Relaxed crystal structures

Rb2SbCl5 (I4mm), relaxed in r2SCAN+rVV10:
{"group": "I4mm", "cell": {"a": 7.498, "c": 8.775}, "sites": [["Rb", "4b", 0, 0.5, 0], ["Sb", "2a", 0, 0, 0.2298], ["Cl", "2a", 0, 0, 0.4991], ["Cl", "8c", 0.2461, 0.2461, 0.2524]]}

RbNbOCl4 (C2), relaxed in r2SCAN+rVV10:
{"group": "C2", "cell": {"a": 12.058, "b": 4.034, "c": 7.468, "beta": 109.16}, "sites": [["Rb", "2b", 0, 0.5, 0.5], ["Nb", "2a", 0, 0.0658, 0], ["O", "2a", 0, 0.5005, 0], ["Cl", "4c", 0.1508, -0.0056, 0.302], ["Cl", "4c", 0.1424, -0.007, 0.8449]]}

RbTaOCl4 (C2), relaxed in r2SCAN+rVV10:
{"group": "C2", "cell": {"a": 12.193, "b": 3.919, "c": 7.52, "beta": 109.09}, "sites": [["Rb", "2b", 0, 0.5, 0.5], ["Ta", "2a", 0, 0.0404, 0], ["O", "2a", 0, 0.5046, 0], ["Cl", "4c", 0.1494, -0.003, 0.2997], ["Cl", "4c", 0.1414, -0.0042, 0.8459]]}

RbTaOCl4 (P4), relaxed in r2SCAN+rVV10:
{"group": "P4", "cell": {"a": 6.868, "c": 3.896}, "sites": [["Rb", "1b", 0.5, 0.5, 0.5], ["Ta", "1a", 0, 0, 0.0418], ["O", "1a", 0, 0, 0.5083], ["Cl", "4d", 0.3035, 0.1672, -0.0004]]}

RbTaOCl4 (P4), relaxed in r2SCANh:
{"group": "P4", "cell": {"a": 6.957, "c": 3.916}, "sites": [["Rb", "1b", 0.5, 0.5, 0.5], ["Ta", "1a", 0, 0, 0.0485], ["O", "1a", 0, 0, 0.5078], ["Cl", "4d", 0.2966, 0.1698, -0.0004]]}

Rb2MgGeCl6 (R-3), relaxed in r2SCAN+rVV10:
{"group": "R-3", "cell": {"a": 7.228, "c": 17.491}, "sites": [["Rb", "6c", 0, 0, 0.2499], ["Mg", "3a", 0, 0, 0], ["Ge", "3b", 0, 0, 0.5], ["Cl", "18f", 0.0097, 0.4693, 0.7481]]}

RbGeCl2F (Cm), relaxed in r2SCAN+rVV10:
{"group": "Cm", "cell": {"a": 7.645, "b": 7.936, "c": 4.664, "beta": 103.57}, "sites": [["Rb", "2a", 0, 0, 0], ["Ge", "2a", 0.4441, 0, 0.5933], ["Cl", "4b", 0.2255, 0.223, 0.5721], ["F", "2a", 0.3957, 0, 0.1931]]}

Rb2TiOCl4 (P4mm), relaxed in r2SCAN+rVV10:
{"group": "P4mm", "cell": {"a": 7.364, "c": 3.991}, "sites": [["Rb", "2c", 0.5, 0, 0.5], ["Ti", "1a", 0, 0, 0.0647], ["O", "1a", 0, 0, 0.4841], ["Cl", "4d", 0.2307, 0.2307, -0.0037]]}

Rb2ZrOCl4 (P4/mmm), relaxed in r2SCAN+rVV10:
{"group": "P4/mmm", "cell": {"a": 7.458, "c": 4.026}, "sites": [["Rb", "2e", 0, 0.5, 0.5], ["Zr", "1a", 0, 0, 0], ["O", "1b", 0, 0, 0.5], ["Cl", "4j", 0.2412, 0.2412, 0]]}

RbTaOCl4 (P4), relaxed in PBEsol:
{"group": "P4", "cell": {"a": 6.887, "c": 3.907}, "sites": [["Rb", "1b", 0.5, 0.5, 0.5], ["Ta", "1a", 0, 0, 0.0414], ["O", "1a", 0, 0, 0.5091], ["Cl", "4d", 0.2999, 0.1697, -0.0003]]}

RbTaOCl4 (P2/c), relaxed in r2SCAN+rVV10:
{"group": "P2/c", "cell": {"a": 7.52, "b": 3.919, "c": 12.193, "beta": 109.08}, "sites": [["Rb", "2f", 0.5, 0.7504, 0.25], ["Ta", "2e", 0, 0.2908, 0.25], ["O", "2e", 0, 0.755, 0.25], ["Cl", "4g", 0.2997, 0.2475, 0.3994], ["Cl", "4g", 0.8459, 0.2461, 0.3914]]}

RbTaOCl4 (Pmn21), relaxed in r2SCAN+rVV10:
{"group": "Pmn2_1", "cell": {"a": 11.584, "b": 7.498, "c": 3.917}, "sites": [["Rb", "2a", 0, 0.6251, 0.5], ["Ta", "2a", 0, 0.1258, 0.0394], ["O", "2a", 0, 0.1299, 0.5042], ["Cl", "4b", 0.1464, 0.3518, -0.0042], ["Cl", "4b", 0.1433, 0.9009, -0.0033]]}
